Relaxed structures: Pm-3m NdHg(100) on Cmc21 SrBi2Ta2O9(100)

2 cells of NdHg(100) on 1 of SrBi2Ta2O9(100), with [01-1] along [001]; the film is strained by +3.0% and +2.7% in the plane and −5.9% along its normal. The learned potential PET-MAD placed the film on the substrate, for up to three pairs of terminations. DFT then relaxed up to 6 Å on each side of the interface, with the rest of the substrate held and the rest of the film rigid, and the same atoms of each slab alone.

The interface (8 Bi, 8 Hg, 8 Nd, 36 O, 4 Sr and 8 Ta atoms), relaxed in r2SCAN+rVV10:
72
Lattice="5.518 0 0 0 5.5331 0 0 0 53.76" pbc="T T F"
O 1.393 0.342 7.34
O 4.155 5.213 7.34
Bi 5.297 0.95 8.45
Bi 2.537 4.596 8.438
O 2.872 0.779 9.751
O 0.115 4.758 9.751
O 4.294 2.709 11.49
O 1.533 2.82 11.496
Ta 2.834 1.353 11.552
Ta 0.074 4.178 11.551
O 1.445 0.042 12.01
O 4.205 5.49 12.011
Sr 0.034 1.392 13.628
O 2.891 1.611 13.628
O 0.132 3.922 13.628
Sr 2.792 4.141 13.628
O 1.41 0.084 15.341
O 4.169 5.449 15.341
Ta 2.833 1.373 15.729
O 4.364 2.648 15.729
O 1.605 2.885 15.729
Ta 0.073 4.16 15.729
O 2.911 1.032 17.578
O 0.152 4.501 17.578
Bi 5.305 1.216 18.572
Bi 2.546 4.317 18.572
O 1.296 0.055 19.849
O 4.055 2.712 19.784
O 1.296 2.821 19.784
O 4.055 5.478 19.849
Bi 2.546 1.55 21.061
Bi 5.305 3.983 21.061
O 0.152 1.734 22.055
O 2.911 3.799 22.055
O 1.605 0.118 23.904
Ta 0.073 1.393 23.904
Ta 2.833 4.14 23.904
O 4.364 5.415 23.904
O 4.169 2.682 24.292
O 1.41 2.851 24.292
O 0.132 1.156 26.005
Sr 2.792 1.375 26.005
Sr 0.034 4.158 26.005
O 2.891 4.378 26.005
O 4.202 2.743 27.811
O 1.443 2.791 27.811
O 1.501 0.026 27.932
O 4.26 5.507 27.932
Ta 0.055 1.368 28.103
Ta 2.814 4.165 28.103
O 0.168 1.188 29.997
O 2.926 4.345 29.997
Bi 2.518 1.302 30.753
Bi 5.277 4.232 30.753
O 4.043 2.702 31.931
O 1.284 2.832 31.931
Nd 5.466 1.35 32.962
Nd 2.708 4.184 32.962
Hg 2.704 1.407 35.171
Hg 5.463 4.132 35.171
Nd 5.465 1.381 36.841
Nd 2.706 4.16 36.841
Hg 2.706 1.387 38.688
Hg 5.465 4.154 38.688
Nd 5.465 1.387 40.476
Nd 2.706 4.154 40.476
Hg 2.708 1.388 42.403
Hg 5.467 4.155 42.403
Nd 5.468 1.376 44.328
Nd 2.709 4.143 44.328
Hg 2.707 1.373 46.066
Hg 5.465 4.139 46.066

The strained slab of Pm-3m NdHg(100) alone (8 Hg and 8 Nd atoms), relaxed in r2SCAN+rVV10:
16
Lattice="5.518 0 0 0 5.5331 0 0 0 26.88" pbc="T T F"
Nd 5.46 1.397 7.31
Nd 2.701 4.163 7.31
Hg 2.7 1.397 8.831
Hg 5.46 4.163 8.831
Nd 5.459 1.398 10.751
Nd 2.7 4.164 10.751
Hg 2.698 1.4 12.563
Hg 5.457 4.167 12.563
Nd 5.457 1.4 14.351
Nd 2.698 4.167 14.351
Hg 2.7 1.401 16.277
Hg 5.46 4.168 16.277
Nd 5.46 1.389 18.202
Nd 2.701 4.155 18.202
Hg 2.699 1.385 19.941
Hg 5.458 4.152 19.941
